Relaxed structures from a DFT study of AlCl3 adsorbed on hydroxylated α-Al2O3(0001), with 5.1 terminal OH and 5.1 bridging OH per nm²

They can include metastable forms and reference structures, such as a clean host or a free molecule. Learned potentials proposed many of the starting structures, and made any amorphous part.

A slab (Al56H28O98), relaxed in r2SCAN+rVV10 with the first 56 atoms held:
182
Lattice="12.5758 0 0 -6.2879 10.891 0 0 0 29" pbc="T T F"
H 12.078 0.426 5.001
H 7.579 1.984 5.002
H 3.086 3.545 5.004
H -1.402 5.098 5.001
H 6.686 6.653 5.001
H 2.189 8.203 5
H -2.3 9.76 5
O 7.993 1.371 5.608
O 3.509 2.935 5.607
O -0.982 4.489 5.608
O 7.103 6.043 5.608
O 2.608 7.595 5.608
O -1.886 9.149 5.608
O 6.199 10.703 5.608
H 1.772 1.181 7.071
H 9.855 2.739 7.071
H 5.361 4.297 7.069
H 0.868 5.855 7.068
H -3.622 7.409 7.069
H 4.464 8.963 7.069
H -0.028 10.52 7.068
Al 7.934 1.521 7.303
Al 3.443 3.078 7.303
Al -1.048 4.633 7.303
Al 7.036 6.189 7.303
Al 2.545 7.744 7.303
Al -1.947 9.3 7.302
Al 6.138 10.855 7.303
O 1.209 1.086 7.858
O 9.293 2.642 7.858
O 4.803 4.198 7.859
O 0.311 5.755 7.858
O -4.18 7.31 7.858
O 3.904 8.866 7.857
O -0.588 10.422 7.856
O 10.981 0.625 8.012
O 3.784 1.529 8.037
O 6.489 2.181 8.012
O -0.707 3.085 8.038
O 1.997 3.737 8.011
O 7.378 4.64 8.038
O -2.493 5.293 8.012
O 2.887 6.196 8.038
O 5.591 6.848 8.012
O -1.605 7.752 8.038
O 1.1 8.405 8.012
O 6.479 9.307 8.038
O -3.392 9.96 8.012
O 1.988 10.864 8.038
Al 5.336 1.127 8.858
Al 0.845 2.683 8.858
Al 8.929 4.239 8.858
Al 4.438 5.795 8.858
Al -0.054 7.351 8.858
Al -4.545 8.906 8.858
Al 3.539 10.462 8.858
Al 2.732 0.52 9.203
Al 10.817 2.076 9.203
Al 6.325 3.632 9.202
Al 1.834 5.189 9.202
Al -2.657 6.744 9.202
Al 5.427 8.3 9.203
Al 0.936 9.856 9.202
O 4.304 0.079 10.097
O 6.746 0.548 10.128
O 9.607 0.964 10.14
O -0.187 1.635 10.098
O 2.254 2.104 10.128
O 5.116 2.52 10.14
O 7.897 3.191 10.098
O 10.339 3.66 10.128
O 0.625 4.076 10.14
O 3.406 4.747 10.097
O 5.847 5.216 10.128
O 8.709 5.632 10.14
O -1.085 6.303 10.098
O 1.356 6.772 10.128
O 4.218 7.188 10.14
O 6.999 7.858 10.098
O -3.135 8.328 10.128
O -0.274 8.744 10.14
O 2.508 9.415 10.098
O 4.949 9.883 10.128
O -4.765 10.299 10.14
Al 12.56 0.004 10.954
Al 8.069 1.56 10.954
Al 3.578 3.116 10.954
Al -0.914 4.672 10.954
Al 7.171 6.228 10.954
Al 2.679 7.784 10.954
Al -1.812 9.34 10.954
Al 5.405 1.031 11.461
Al 0.914 2.587 11.461
Al 8.999 4.143 11.461
Al 4.507 5.698 11.461
Al 0.016 7.254 11.461
Al -4.476 8.81 11.461
Al 3.609 10.366 11.461
O 8.358 0.07 12.276
O 11.221 0.488 12.288
O 1.087 0.956 12.319
O 3.867 1.627 12.276
O 6.729 2.044 12.288
O 9.171 2.512 12.319
O -0.625 3.182 12.276
O 2.238 3.6 12.288
O 4.68 4.068 12.319
O 7.46 4.738 12.276
O -2.253 5.155 12.288
O 0.188 5.624 12.319
O 2.969 6.294 12.276
O 5.831 6.711 12.288
O 8.273 7.18 12.319
O -1.523 7.85 12.276
O 1.34 8.267 12.288
O 3.781 8.736 12.319
O 6.562 9.406 12.276
O -3.152 9.823 12.288
O -0.71 10.291 12.319
Al 2.658 0.515 13.219
Al 10.742 2.071 13.219
Al 6.251 3.626 13.219
Al 1.76 5.182 13.219
Al -2.732 6.738 13.219
Al 5.353 8.294 13.219
Al 0.861 9.85 13.219
Al 8.139 1.465 13.553
Al 3.647 3.021 13.553
Al -0.844 4.577 13.553
Al 7.24 6.133 13.553
Al 2.749 7.689 13.553
Al -1.743 9.244 13.553
Al -6.234 10.8 13.553
O 6.985 0.413 14.406
O 9.688 1.059 14.379
O 2.494 1.969 14.406
O 5.197 2.615 14.379
O -1.997 3.525 14.406
O 0.705 4.17 14.379
O 6.087 5.08 14.406
O 8.79 5.726 14.379
O 1.596 6.636 14.405
O 4.299 7.282 14.379
O -2.896 8.192 14.406
O -0.193 8.838 14.379
O 5.189 9.748 14.406
O -4.684 10.394 14.379
O -0.312 1.503 14.563
O 7.772 3.059 14.563
O 3.281 4.615 14.563
O -1.21 6.171 14.563
O 6.874 7.727 14.563
O 2.383 9.283 14.563
O -2.109 10.839 14.563
Al 5.54 1.069 15.117
Al 1.048 2.625 15.117
Al 9.133 4.18 15.117
Al 4.641 5.736 15.117
Al 0.15 7.292 15.117
Al -4.342 8.848 15.117
Al 3.743 10.404 15.117
H 11.71 1.4 15.355
H 7.219 2.956 15.355
H 2.727 4.512 15.355
H -1.764 6.067 15.355
H 6.32 7.624 15.355
H 1.829 9.179 15.355
H -2.663 10.736 15.355
O 5.475 1.215 16.811
O 0.986 2.772 16.811
O 9.07 4.328 16.811
O 4.578 5.883 16.811
O 0.089 7.441 16.811
O -4.406 8.995 16.811
O 3.682 10.552 16.811
H 5.894 0.606 17.417
H 1.404 2.162 17.417
H 9.489 3.718 17.417
H 4.997 5.274 17.417
H 0.507 6.83 17.416
H -3.987 8.386 17.417
H 4.1 9.941 17.417

A slab (Al57Cl3H28O98), relaxed in r2SCAN+rVV10 with the first 56 atoms held:
186
Lattice="12.5758 0 0 -6.2879 10.891 0 0 0 33" pbc="T T F"
H 12.078 0.426 5.001
H 7.579 1.984 5.002
H 3.086 3.545 5.004
H -1.402 5.098 5.001
H 6.686 6.653 5.001
H 2.189 8.203 5
H -2.3 9.76 5
O 7.993 1.371 5.608
O 3.509 2.935 5.607
O -0.982 4.489 5.608
O 7.103 6.043 5.608
O 2.608 7.595 5.608
O -1.886 9.149 5.608
O 6.199 10.703 5.608
H 1.772 1.181 7.071
H 9.855 2.739 7.071
H 5.361 4.297 7.069
H 0.868 5.855 7.068
H -3.622 7.409 7.069
H 4.464 8.963 7.069
H -0.028 10.52 7.068
Al 7.934 1.521 7.303
Al 3.443 3.078 7.303
Al -1.048 4.633 7.303
Al 7.036 6.189 7.303
Al 2.545 7.744 7.303
Al -1.947 9.3 7.302
Al 6.138 10.855 7.303
O 1.209 1.086 7.858
O 9.293 2.642 7.858
O 4.803 4.198 7.859
O 0.311 5.755 7.858
O -4.18 7.31 7.858
O 3.904 8.866 7.857
O -0.588 10.422 7.856
O 10.981 0.625 8.012
O 3.784 1.529 8.037
O 6.489 2.181 8.012
O -0.707 3.085 8.038
O 1.997 3.737 8.011
O 7.378 4.64 8.038
O -2.493 5.293 8.012
O 2.887 6.196 8.038
O 5.591 6.848 8.012
O -1.605 7.752 8.038
O 1.1 8.405 8.012
O 6.479 9.307 8.038
O -3.392 9.96 8.012
O 1.988 10.864 8.038
Al 5.336 1.127 8.858
Al 0.845 2.683 8.858
Al 8.929 4.239 8.858
Al 4.438 5.795 8.858
Al -0.054 7.351 8.858
Al -4.545 8.906 8.858
Al 3.539 10.462 8.858
Al 2.735 0.515 9.203
Al 10.815 2.077 9.201
Al 6.329 3.634 9.208
Al 1.827 5.191 9.195
Al -2.659 6.748 9.205
Al 5.427 8.298 9.201
Al 0.93 9.857 9.203
O 4.309 0.083 10.105
O 6.753 0.55 10.148
O -0.192 1.632 10.107
O 2.256 2.097 10.115
O 5.121 2.516 10.142
O 7.902 3.189 10.121
O 10.339 3.652 10.135
O 0.619 4.067 10.125
O 3.405 4.752 10.083
O 5.852 5.223 10.122
O 8.71 5.631 10.14
O -1.094 6.307 10.099
O 1.351 6.777 10.111
O 4.212 7.187 10.132
O 6.998 7.861 10.102
O -3.14 8.332 10.129
O -0.28 8.754 10.132
O 2.499 9.426 10.106
O 4.945 9.88 10.121
O -4.765 10.298 10.139
O 9.601 0.967 10.155
Al 3.574 3.124 10.924
Al 2.667 7.778 10.947
Al 6.278 10.88 10.948
Al 8.065 1.555 10.986
Al -0.909 4.681 10.959
Al 7.179 6.236 10.958
Al -1.814 9.339 10.961
Al 0.927 2.589 11.447
Al 4.503 5.708 11.445
Al 5.409 1.041 11.475
Al 8.997 4.156 11.468
Al 0.003 7.258 11.464
Al -4.465 8.804 11.482
Al 3.587 10.343 11.455
O 2.242 3.593 12.241
O 11.197 0.456 12.267
O 1.081 0.958 12.317
O 3.861 1.631 12.291
O 6.752 2.06 12.317
O -0.617 3.203 12.279
O 4.698 4.07 12.269
O 7.455 4.754 12.275
O -2.27 5.109 12.309
O 0.222 5.604 12.255
O 2.964 6.306 12.266
O 5.817 6.719 12.283
O 8.282 7.177 12.337
O -1.53 7.888 12.261
O 1.318 8.279 12.269
O 3.774 8.718 12.288
O 6.555 9.408 12.286
O -3.16 9.85 12.3
O 8.394 0.118 12.354
O 9.208 2.519 12.388
O -0.693 10.326 12.355
Al 10.815 2.037 13.063
Al 6.26 3.662 13.204
Al 1.783 5.193 13.213
Al 5.318 8.287 13.212
Al 2.632 0.551 13.254
Al -2.682 6.722 13.316
Al 0.87 9.867 13.266
Al 3.655 3.058 13.487
Al 7.208 6.155 13.547
Al 2.699 7.708 13.538
Al -1.756 9.264 13.55
Al 8.177 1.521 13.644
Al -0.816 4.645 13.573
Al 6.317 10.779 13.57
H 0.427 2.099 14.274
O -0.377 1.553 14.39
O 5.205 2.665 14.358
O 0.726 4.186 14.367
O 6.026 5.112 14.399
O 8.708 5.763 14.423
O -1.266 6.163 14.371
O 1.544 6.679 14.417
O 4.246 7.281 14.395
O -2.915 8.239 14.42
O -0.218 8.871 14.421
O 2.349 9.328 14.416
O 5.135 9.732 14.4
O -4.71 10.426 14.415
O 6.999 0.49 14.502
O 2.476 2.057 14.471
O 3.176 4.556 14.483
O 6.833 7.753 14.539
O 9.786 1.099 14.618
O 7.854 3.178 14.594
O -1.942 3.502 14.586
O -2.134 10.879 14.555
Al 4.482 5.661 15.015
Al -0.027 7.214 15.014
Al 5.494 1.124 15.093
Al -4.373 8.856 15.118
H 7.25 3.051 15.34
Al 9.259 4.401 15.3
H 6.264 7.634 15.314
H 1.892 9.182 15.272
Al 3.739 10.274 15.309
H -2.695 10.777 15.342
Al 1.936 3.458 15.437
Al 11.02 2.103 15.755
H -1.792 6.122 16.61
O -2.552 5.454 16.725
O -0.426 6.992 16.707
O 2.842 9.643 16.694
O 5.094 1.409 16.762
O 4.407 5.559 16.77
O -4.449 8.879 16.828
H 3.764 2.626 16.906
O 3.112 3.374 16.905
Cl 11.487 0.338 17.034
Cl 0.156 3.207 16.983
H 3.654 4.238 17.008
Cl 9.228 2.818 17.128
H 4.107 6.314 17.279
H -3.971 8.221 17.331
H -0.123 7.534 17.433
H 5.344 0.86 17.504
H -2.319 4.935 17.503
H 3.085 9.929 17.573

A slab (Al57Cl3H28O98), relaxed in r2SCAN+rVV10 with the first 56 atoms held:
186
Lattice="12.5758 0 0 -6.2879 10.891 0 0 0 33" pbc="T T F"
H 12.078 0.426 5.001
H 7.579 1.984 5.002
H 3.086 3.545 5.004
H -1.402 5.098 5.001
H 6.686 6.653 5.001
H 2.189 8.203 5
H -2.3 9.76 5
O 7.993 1.371 5.608
O 3.509 2.935 5.607
O -0.982 4.489 5.608
O 7.103 6.043 5.608
O 2.608 7.595 5.608
O -1.886 9.149 5.608
O 6.199 10.703 5.608
H 1.772 1.181 7.071
H 9.855 2.739 7.071
H 5.361 4.297 7.069
H 0.868 5.855 7.068
H -3.622 7.409 7.069
H 4.464 8.963 7.069
H -0.028 10.52 7.068
Al 7.934 1.521 7.303
Al 3.443 3.078 7.303
Al -1.048 4.633 7.303
Al 7.036 6.189 7.303
Al 2.545 7.744 7.303
Al -1.947 9.3 7.302
Al 6.138 10.855 7.303
O 1.209 1.086 7.858
O 9.293 2.642 7.858
O 4.803 4.198 7.859
O 0.311 5.755 7.858
O -4.18 7.31 7.858
O 3.904 8.866 7.857
O -0.588 10.422 7.856
O 10.981 0.625 8.012
O 3.784 1.529 8.037
O 6.489 2.181 8.012
O -0.707 3.085 8.038
O 1.997 3.737 8.011
O 7.378 4.64 8.038
O -2.493 5.293 8.012
O 2.887 6.196 8.038
O 5.591 6.848 8.012
O -1.605 7.752 8.038
O 1.1 8.405 8.012
O 6.479 9.307 8.038
O -3.392 9.96 8.012
O 1.988 10.864 8.038
Al 5.336 1.127 8.858
Al 0.845 2.683 8.858
Al 8.929 4.239 8.858
Al 4.438 5.795 8.858
Al -0.054 7.351 8.858
Al -4.545 8.906 8.858
Al 3.539 10.462 8.858
Al 2.729 0.525 9.201
Al 10.814 2.077 9.202
Al 6.323 3.633 9.203
Al 1.835 5.187 9.207
Al -2.658 6.742 9.2
Al 5.428 8.297 9.208
Al 0.936 9.857 9.195
O 4.295 0.08 10.093
O 6.74 0.542 10.105
O 9.609 0.954 10.126
O -0.187 1.636 10.106
O 2.25 2.107 10.133
O 5.106 2.524 10.128
O 7.896 3.195 10.086
O 10.342 3.666 10.117
O 0.623 4.077 10.146
O 3.402 4.751 10.111
O 5.839 5.221 10.13
O 8.712 5.643 10.137
O -1.084 6.303 10.101
O 1.358 6.769 10.134
O 7.001 7.858 10.111
O -3.135 8.329 10.132
O -0.272 8.737 10.135
O 2.508 9.41 10.095
O 4.956 9.88 10.136
O -4.766 10.298 10.149
O 4.216 7.186 10.151
Al 8.061 1.559 10.942
Al -1.808 9.341 10.934
Al 12.562 0.008 10.961
Al 3.583 3.12 10.965
Al -0.92 4.669 10.953
Al 7.17 6.215 10.962
Al 2.679 7.785 10.956
Al 5.398 1.042 11.447
Al 0.917 2.588 11.468
Al 8.984 4.135 11.458
Al 4.512 5.688 11.485
Al 0.011 7.25 11.455
Al -4.476 8.81 11.464
Al 3.609 10.376 11.453
O 6.707 2.021 12.239
O 9.205 2.484 12.234
O 7.452 4.778 12.243
O 8.362 0.075 12.254
O 11.232 0.483 12.293
O 1.095 0.953 12.343
O 3.857 1.643 12.262
O -0.624 3.183 12.286
O 2.23 3.608 12.301
O 4.691 4.066 12.347
O -2.256 5.148 12.284
O 0.185 5.633 12.338
O 2.962 6.296 12.313
O 5.831 6.736 12.31
O -1.524 7.849 12.28
O 1.335 8.26 12.293
O 3.773 8.744 12.322
O 6.574 9.408 12.308
O -3.16 9.824 12.307
O -0.707 10.286 12.272
O 8.283 7.207 12.365
Al 2.685 0.54 13.234
Al 10.72 2.078 13.195
Al 1.747 5.178 13.234
Al -2.725 6.714 13.223
Al 5.332 8.311 13.207
Al 0.869 9.879 13.169
Al 6.305 3.587 13.306
Al 8.128 1.51 13.536
Al -1.732 9.295 13.51
Al 3.652 3.029 13.56
Al -0.875 4.56 13.562
Al 7.245 6.122 13.561
Al 2.736 7.697 13.566
Al -6.23 10.814 13.57
O 7.726 3.048 14.306
O -0.193 8.877 14.346
O 7.008 0.388 14.382
O 9.696 1.061 14.359
O 2.474 1.987 14.411
O 5.142 2.611 14.433
O 10.538 3.527 14.426
O 0.683 4.189 14.395
O 6.077 5.109 14.418
O 8.789 5.698 14.392
O 4.297 7.307 14.394
O -2.812 8.198 14.448
O 5.199 9.751 14.428
O -4.677 10.401 14.446
O 4.222 0.036 14.466
O 1.573 6.668 14.482
O 2.382 9.295 14.537
O -0.307 1.514 14.593
O 3.259 4.638 14.58
O -1.229 6.151 14.56
O 6.935 7.726 14.686
Al 8.949 4.042 15.029
Al 0.07 7.323 15.014
Al 1.04 2.647 15.126
Al 4.635 5.749 15.114
Al -4.277 8.844 15.074
Al 3.73 10.413 15.1
Al 5.715 1.169 15.22
H 11.633 1.472 15.326
H -1.807 6.012 15.35
H 1.777 9.27 15.294
H -2.576 10.795 15.278
H 2.716 4.516 15.376
H 6.3 7.611 15.41
H 7.359 2.706 16.639
O 6.564 1.996 16.686
O 8.484 3.592 16.668
O 1.052 2.855 16.821
O 4.601 5.933 16.816
O -0.327 7.677 16.756
O -3.712 8.93 16.797
O 3.602 10.507 16.802
Cl -1.217 10.563 17.142
Cl -2.677 6.164 17.308
H 6.781 1.4 17.411
H 5.049 5.317 17.394
H -0.087 6.974 17.376
Al -2.024 8.297 17.413
H -4.106 9.525 17.444
H 3.901 9.819 17.395
H 1.502 2.298 17.452
H 8.801 3.982 17.482
Cl -2.007 8.544 19.525

A slab (Al57Cl3H28O98), relaxed in r2SCAN+rVV10 with the first 56 atoms held:
186
Lattice="12.5758 0 0 -6.2879 10.891 0 0 0 33" pbc="T T F"
H 12.078 0.426 5.001
H 7.579 1.984 5.002
H 3.086 3.545 5.004
H -1.402 5.098 5.001
H 6.686 6.653 5.001
H 2.189 8.203 5
H -2.3 9.76 5
O 7.993 1.371 5.608
O 3.509 2.935 5.607
O -0.982 4.489 5.608
O 7.103 6.043 5.608
O 2.608 7.595 5.608
O -1.886 9.149 5.608
O 6.199 10.703 5.608
H 1.772 1.181 7.071
H 9.855 2.739 7.071
H 5.361 4.297 7.069
H 0.868 5.855 7.068
H -3.622 7.409 7.069
H 4.464 8.963 7.069
H -0.028 10.52 7.068
Al 7.934 1.521 7.303
Al 3.443 3.078 7.303
Al -1.048 4.633 7.303
Al 7.036 6.189 7.303
Al 2.545 7.744 7.303
Al -1.947 9.3 7.302
Al 6.138 10.855 7.303
O 1.209 1.086 7.858
O 9.293 2.642 7.858
O 4.803 4.198 7.859
O 0.311 5.755 7.858
O -4.18 7.31 7.858
O 3.904 8.866 7.857
O -0.588 10.422 7.856
O 10.981 0.625 8.012
O 3.784 1.529 8.037
O 6.489 2.181 8.012
O -0.707 3.085 8.038
O 1.997 3.737 8.011
O 7.378 4.64 8.038
O -2.493 5.293 8.012
O 2.887 6.196 8.038
O 5.591 6.848 8.012
O -1.605 7.752 8.038
O 1.1 8.405 8.012
O 6.479 9.307 8.038
O -3.392 9.96 8.012
O 1.988 10.864 8.038
Al 5.336 1.127 8.858
Al 0.845 2.683 8.858
Al 8.929 4.239 8.858
Al 4.438 5.795 8.858
Al -0.054 7.351 8.858
Al -4.545 8.906 8.858
Al 3.539 10.462 8.858
Al 2.734 0.52 9.205
Al 10.818 2.074 9.203
Al 6.324 3.632 9.201
Al 1.832 5.19 9.202
Al -2.658 6.745 9.203
Al 5.427 8.3 9.203
Al 0.936 9.857 9.204
O 4.304 0.077 10.1
O 6.742 0.548 10.125
O 9.609 0.963 10.136
O -0.183 1.631 10.099
O 2.253 2.105 10.127
O 5.113 2.518 10.138
O 7.897 3.191 10.093
O 10.338 3.659 10.123
O 0.623 4.078 10.139
O 3.4 4.751 10.095
O 5.844 5.217 10.121
O 8.708 5.633 10.137
O -1.084 6.305 10.1
O 1.357 6.775 10.137
O 4.214 7.187 10.144
O 7.002 7.86 10.093
O -3.128 8.331 10.139
O -0.271 8.74 10.146
O 2.507 9.411 10.1
O 4.95 9.881 10.13
O -4.759 10.298 10.144
Al 3.577 3.119 10.947
Al -0.916 4.669 10.945
Al 7.167 6.229 10.945
Al 12.565 0 10.96
Al 8.069 1.559 10.95
Al 2.681 7.786 10.967
Al -1.805 9.343 10.966
Al 5.399 1.034 11.466
Al 0.916 2.572 11.466
Al 8.994 4.139 11.458
Al 4.498 5.702 11.459
Al 0.015 7.255 11.461
Al -4.466 8.818 11.465
Al 3.612 10.37 11.461
O 8.359 0.071 12.257
O 11.228 0.486 12.284
O 1.095 0.949 12.338
O 3.853 1.613 12.276
O 6.73 2.048 12.28
O 9.169 2.513 12.308
O -0.624 3.173 12.271
O 2.229 3.601 12.285
O 4.666 4.074 12.296
O 7.454 4.734 12.266
O -2.252 5.154 12.273
O 0.19 5.631 12.333
O 2.959 6.3 12.294
O 5.828 6.712 12.275
O 8.272 7.183 12.313
O -1.512 7.852 12.299
O 1.336 8.268 12.32
O 3.775 8.735 12.322
O 6.571 9.405 12.27
O -3.144 9.828 12.32
O -0.703 10.281 12.313
Al 10.737 2.061 13.221
Al 6.236 3.628 13.215
Al 1.759 5.175 13.225
Al -2.742 6.738 13.209
Al 5.356 8.29 13.203
Al 0.869 9.867 13.204
Al 2.667 0.512 13.286
Al 8.139 1.478 13.547
Al 3.62 3.024 13.53
Al -0.858 4.552 13.533
Al 7.233 6.124 13.539
Al 2.755 7.704 13.583
Al -1.74 9.274 13.573
Al -6.224 10.798 13.558
O 9.681 1.05 14.344
O 5.161 2.627 14.308
O 6.991 0.397 14.368
O 2.481 1.98 14.413
O -2.017 3.516 14.386
O 0.689 4.172 14.377
O 6.08 5.078 14.387
O 8.78 5.716 14.356
O 4.306 7.273 14.381
O -2.888 8.192 14.419
O -0.181 8.833 14.422
O 5.197 9.726 14.377
O -4.686 10.384 14.413
O -1.246 6.138 14.546
O 1.599 6.641 14.453
O 6.871 7.715 14.544
O -0.316 1.481 14.599
O 7.762 3.025 14.623
O 3.265 4.618 14.559
O 2.426 9.297 14.632
O -2.021 10.829 14.651
Al 0.1 7.247 15.017
Al 5.59 1.143 15.094
Al 1.031 2.626 15.131
Al 9.112 4.17 15.115
Al 4.642 5.721 15.116
Al -4.353 8.828 15.113
Al 3.796 10.438 15.119
H -1.808 5.994 15.33
H 6.283 7.625 15.313
H 11.739 1.313 15.411
H 7.237 2.795 15.439
H 2.729 4.49 15.361
H 1.809 9.277 15.387
H -2.189 10.433 15.585
O 6.072 1.821 16.609
O 4.11 10.879 16.739
O 1.011 2.842 16.817
O 9.243 4.502 16.783
O 4.615 5.872 16.809
O -4.481 8.83 16.838
O -2.016 9.829 16.998
H 6.563 1.294 17.243
Cl -0.235 7.02 17.206
H -2.936 9.524 17.191
H 9.656 3.91 17.411
H 4.99 5.22 17.4
H -4.52 8.021 17.353
H 4.516 10.306 17.388
H 1.393 2.246 17.458
Cl 1.148 10.016 17.651
Al -0.772 9.144 17.98
Cl -1.333 8.769 19.959

A slab (Al56H28O98), relaxed in r2SCAN+rVV10 with the first 56 atoms held:
182
Lattice="12.5758 0 0 -6.2879 10.891 0 0 0 29" pbc="T T F"
H 12.078 0.426 5.001
H 7.579 1.984 5.002
H 3.086 3.545 5.004
H -1.402 5.098 5.001
H 6.686 6.653 5.001
H 2.189 8.203 5
H -2.3 9.76 5
O 7.993 1.371 5.608
O 3.509 2.935 5.607
O -0.982 4.489 5.608
O 7.103 6.043 5.608
O 2.608 7.595 5.608
O -1.886 9.149 5.608
O 6.199 10.703 5.608
H 1.772 1.181 7.071
H 9.855 2.739 7.071
H 5.361 4.297 7.069
H 0.868 5.855 7.068
H -3.622 7.409 7.069
H 4.464 8.963 7.069
H -0.028 10.52 7.068
Al 7.934 1.521 7.303
Al 3.443 3.078 7.303
Al -1.048 4.633 7.303
Al 7.036 6.189 7.303
Al 2.545 7.744 7.303
Al -1.947 9.3 7.302
Al 6.138 10.855 7.303
O 1.209 1.086 7.858
O 9.293 2.642 7.858
O 4.803 4.198 7.859
O 0.311 5.755 7.858
O -4.18 7.31 7.858
O 3.904 8.866 7.857
O -0.588 10.422 7.856
O 10.981 0.625 8.012
O 3.784 1.529 8.037
O 6.489 2.181 8.012
O -0.707 3.085 8.038
O 1.997 3.737 8.011
O 7.378 4.64 8.038
O -2.493 5.293 8.012
O 2.887 6.196 8.038
O 5.591 6.848 8.012
O -1.605 7.752 8.038
O 1.1 8.405 8.012
O 6.479 9.307 8.038
O -3.392 9.96 8.012
O 1.988 10.864 8.038
Al 5.336 1.127 8.858
Al 0.845 2.683 8.858
Al 8.929 4.239 8.858
Al 4.438 5.795 8.858
Al -0.054 7.351 8.858
Al -4.545 8.906 8.858
Al 3.539 10.462 8.858
Al 2.73 0.513 9.202
Al 10.819 2.074 9.209
Al 6.331 3.633 9.2
Al 1.821 5.194 9.194
Al -2.654 6.742 9.208
Al 5.426 8.305 9.202
Al 0.934 9.858 9.207
O 4.311 0.076 10.102
O 6.751 0.557 10.145
O 9.601 0.962 10.147
O -0.187 1.632 10.102
O 2.254 2.099 10.109
O 5.119 2.52 10.132
O 7.895 3.19 10.114
O 10.338 3.649 10.127
O 0.622 4.072 10.129
O 3.4 4.76 10.083
O 5.853 5.228 10.123
O 8.707 5.63 10.131
O -1.082 6.301 10.104
O 1.359 6.779 10.129
O 4.211 7.191 10.144
O 6.996 7.861 10.1
O -3.137 8.327 10.128
O -0.272 8.75 10.14
O 2.501 9.421 10.11
O 4.943 9.876 10.127
O -4.767 10.295 10.139
Al 3.562 3.122 10.886
Al 7.189 6.24 10.945
Al 8.084 1.561 10.988
Al -0.913 4.659 10.973
Al 2.669 7.795 10.965
Al -1.812 9.328 10.961
Al 6.266 10.887 10.968
Al 4.5 5.73 11.431
Al 5.417 1.019 11.457
Al 0.901 2.58 11.463
Al 9.013 4.128 11.465
Al 0.011 7.245 11.47
Al -4.47 8.811 11.474
Al 3.595 10.375 11.474
O 4.694 4.077 12.235
O 8.338 0.083 12.314
O 11.206 0.469 12.274
O 1.113 0.952 12.299
O 3.876 1.621 12.26
O 6.733 2.065 12.318
O -0.606 3.196 12.298
O 2.237 3.59 12.258
O 7.464 4.751 12.281
O -2.277 5.137 12.27
O 0.232 5.594 12.29
O 2.974 6.312 12.287
O 5.814 6.721 12.293
O 8.281 7.18 12.329
O -1.518 7.877 12.27
O 1.325 8.27 12.309
O 3.767 8.736 12.335
O 6.567 9.413 12.29
O -3.148 9.834 12.291
O 9.171 2.513 12.366
O -0.697 10.306 12.355
Al 6.234 3.675 13.12
Al 2.648 0.528 13.215
Al 1.781 5.202 13.208
Al 5.339 8.318 13.217
Al 10.786 2.027 13.309
Al -2.671 6.717 13.294
Al 0.858 9.857 13.27
Al 3.695 3.034 13.422
Al 7.207 6.173 13.533
Al 8.134 1.497 13.615
Al -0.829 4.596 13.577
Al 2.71 7.708 13.578
Al -1.742 9.248 13.56
Al -6.237 10.836 13.583
O 5.235 2.687 14.332
O 9.646 1.049 14.425
O 2.569 2.027 14.45
H 0.287 2.127 14.429
O -1.974 3.507 14.418
O 3.216 4.542 14.432
O 6.051 5.092 14.396
O 8.698 5.797 14.429
O -1.284 6.128 14.382
O 1.556 6.657 14.446
O 4.269 7.272 14.43
O -2.904 8.227 14.425
O -0.206 8.83 14.45
O 5.188 9.74 14.421
O -4.668 10.424 14.402
O 6.948 0.462 14.488
O -0.4 1.456 14.46
O 0.705 4.174 14.504
O 6.839 7.758 14.533
O -2.115 10.863 14.544
O 2.37 9.316 14.554
O 7.896 3.119 14.798
Al 9.248 4.31 15.03
Al 4.503 5.641 14.994
Al -0.045 7.157 15.045
Al 5.471 1.142 15.089
Al -4.364 8.857 15.1
Al 3.768 10.424 15.152
H 7.086 3.272 15.308
Al 2.047 3.449 15.287
H 6.239 7.683 15.29
H 1.82 9.167 15.338
H -2.729 10.79 15.293
H -2.015 5.667 16.567
O 5.014 1.453 16.749
O -2.612 4.878 16.712
O 4.285 5.403 16.749
O -0.42 6.842 16.736
O -4.482 8.886 16.818
O 3.543 10.219 16.847
O 2.833 3.415 16.933
H 3.474 2.661 16.985
H 3.455 4.304 16.991
H -2.021 4.216 17.096
H -3.942 8.287 17.333
H 4.203 6.142 17.353
H 4.293 10.217 17.439
H 5.254 0.881 17.478
H -0.061 7.315 17.485
